Relaxed structures from a DFT study of Mn on Zn's site at the intrinsic stacking fault on (111) in ZnS (F-43m)

They can include metastable forms and reference structures, such as a clean host or a free molecule. Learned potentials proposed many of the starting structures, and made any amorphous part.

A guest at one site (MnS96Zn95, net moment 5 μB), relaxed in r2SCAN:
192
Lattice="11.4345 -6.6017 0 0 13.2034 0 0 0 24.9151" pbc="T T T"
S 5.717 -3.3 2.324
S 9.529 -3.299 2.324
S 3.812 0 2.324
S 7.623 0.001 2.326
S 1.905 3.302 2.324
S 5.717 3.302 2.324
S 9.528 3.302 2.324
S 0 6.603 2.324
S 3.811 6.602 2.326
S 7.622 6.602 2.324
S 1.907 9.903 2.324
S 0 0.001 2.385
Zn 7.624 -4.401 3.102
Zn 1.915 -1.105 3.12
Zn 5.718 -1.1 3.103
Zn 9.529 -1.099 3.103
Zn 0 2.212 3.12
Zn 3.811 2.201 3.102
Zn 7.622 2.201 3.103
Zn 1.906 5.503 3.103
Zn 5.717 5.502 3.103
Zn 9.519 5.497 3.12
Zn 0 8.804 3.102
Zn 3.812 8.803 3.103
S 7.624 -4.401 5.436
S 5.718 -1.1 5.438
S 9.529 -1.098 5.438
S 3.811 2.201 5.436
S 7.622 2.201 5.438
S 1.905 5.504 5.438
S 5.716 5.501 5.438
S 0 8.804 5.436
S 3.813 8.803 5.438
S 1.911 -1.103 5.451
S 0 2.208 5.451
S 9.523 5.499 5.451
Zn 9.528 -5.5 6.218
Zn 3.817 -2.203 6.221
Zn 7.624 -2.2 6.214
Zn 1.906 1.101 6.218
Zn 5.716 1.1 6.214
Zn 9.528 1.102 6.214
Zn 0 4.408 6.221
Zn 3.81 4.402 6.214
Zn 7.618 4.399 6.221
Zn 1.906 7.704 6.214
Zn 5.718 7.702 6.214
Zn 0 11.003 6.218
S 7.623 -2.2 8.548
S 5.717 1.101 8.548
S 9.528 1.102 8.548
S 3.811 4.402 8.548
S 1.906 7.703 8.548
S 5.718 7.702 8.548
S 9.528 -5.5 8.552
S 3.814 -2.201 8.554
S 1.906 1.101 8.552
S 0 4.405 8.554
S 7.621 4.401 8.554
S 0 11.003 8.552
Zn 5.719 -3.301 9.333
Zn 9.529 -3.3 9.332
Zn 0 0.001 9.332
Zn 3.812 0.001 9.332
Zn 7.623 0.001 9.33
Zn 1.906 3.302 9.332
Zn 5.715 3.3 9.333
Zn 9.528 3.301 9.332
Zn 0 6.605 9.333
Zn 3.811 6.603 9.33
Zn 7.622 6.602 9.332
Zn 1.906 9.903 9.332
S 5.718 -3.301 11.67
S 9.528 -3.3 11.669
S 0 0.001 11.669
S 3.812 0.001 11.669
S 7.623 0.001 11.668
S 1.906 3.302 11.669
S 5.716 3.301 11.67
S 9.529 3.301 11.669
S 0 6.603 11.67
S 3.811 6.602 11.668
S 7.623 6.603 11.669
S 1.906 9.903 11.669
Zn 9.529 -5.501 12.452
Zn 3.812 -2.2 12.451
Zn 7.623 -2.199 12.453
Zn 1.906 1.101 12.452
Zn 5.717 1.101 12.453
Zn 9.528 1.101 12.453
Zn 0 4.402 12.451
Zn 3.811 4.402 12.453
Zn 7.623 4.402 12.451
Zn 1.906 7.703 12.453
Zn 5.717 7.702 12.453
Zn 0 11.004 12.452
S 9.529 -5.501 14.789
S 3.811 -2.199 14.788
S 7.623 -2.199 14.789
S 1.906 1.101 14.789
S 5.718 1.101 14.789
S 9.528 1.101 14.789
S 0 4.401 14.788
S 3.812 4.402 14.789
S 7.624 4.402 14.788
S 1.906 7.702 14.789
S 5.717 7.703 14.789
S 0 11.004 14.789
Zn 5.716 -3.299 15.565
Zn 9.529 -3.3 15.566
Zn 0 0.001 15.567
Zn 3.811 0.001 15.566
Zn 7.623 0.001 15.569
Zn 1.906 3.302 15.566
Zn 5.718 3.302 15.565
Zn 9.529 3.302 15.566
Zn 0 6.601 15.565
Zn 3.811 6.602 15.569
Zn 7.623 6.602 15.566
Zn 1.906 9.903 15.566
S 5.713 -3.298 17.898
S 9.528 -3.301 17.899
S 0 0.001 17.901
S 3.811 0.001 17.899
S 7.623 0.001 17.902
S 1.906 3.301 17.899
S 5.721 3.304 17.898
S 9.529 3.302 17.899
S 0 6.598 17.898
S 3.811 6.602 17.902
S 7.623 6.603 17.899
S 1.905 9.903 17.899
Zn 7.619 -4.398 18.671
Zn 1.906 -1.1 18.678
Zn 5.716 -1.098 18.678
Zn 9.528 -1.101 18.678
Zn 0 2.201 18.677
Zn 3.815 2.204 18.671
Zn 7.624 2.202 18.679
Zn 1.906 5.501 18.678
Zn 5.718 5.503 18.678
Zn 9.528 5.502 18.678
Zn 0 8.799 18.671
Zn 3.81 8.803 18.678
S 7.614 -4.395 21.003
S 1.905 -1.099 21.012
S 5.715 -1.098 21.013
S 9.528 -1.103 21.013
S 0 2.2 21.012
S 3.821 2.207 21.002
S 7.626 2.203 21.013
S 1.906 5.499 21.013
S 5.72 5.504 21.013
S 9.53 5.503 21.012
S 0 8.792 21.002
S 3.808 8.804 21.013
Zn 9.518 -5.494 21.775
Zn 3.81 -2.199 21.792
Zn 7.62 -2.198 21.79
Zn 1.917 1.107 21.775
Zn 5.72 1.103 21.79
Zn 9.529 1.098 21.79
Zn 0 4.4 21.792
Zn 3.814 4.404 21.79
Zn 7.625 4.403 21.792
Zn 1.906 7.699 21.79
Zn 5.714 7.705 21.79
Zn 0 10.991 21.775
S 9.481 -5.473 24.106
S 3.809 -2.198 24.127
S 7.613 -2.193 24.124
S 1.953 1.129 24.106
S 5.728 1.106 24.124
S 9.527 1.089 24.124
S 0 4.399 24.127
S 3.821 4.409 24.124
S 7.625 4.403 24.127
S 1.907 7.691 24.124
S 5.706 7.708 24.124
S 0 10.949 24.106
Zn 5.714 -3.298 24.905
Zn 9.518 -3.285 24.904
Mn 0 0.001 24.906
Zn 3.83 0.003 24.904
Zn 7.623 0.001 24.907
Zn 1.916 3.317 24.904
Zn 5.72 3.303 24.905
Zn 9.521 3.285 24.904
Zn 0 6.599 24.905
Zn 3.811 6.603 24.907
Zn 7.605 6.604 24.904
Zn 1.913 9.887 24.904
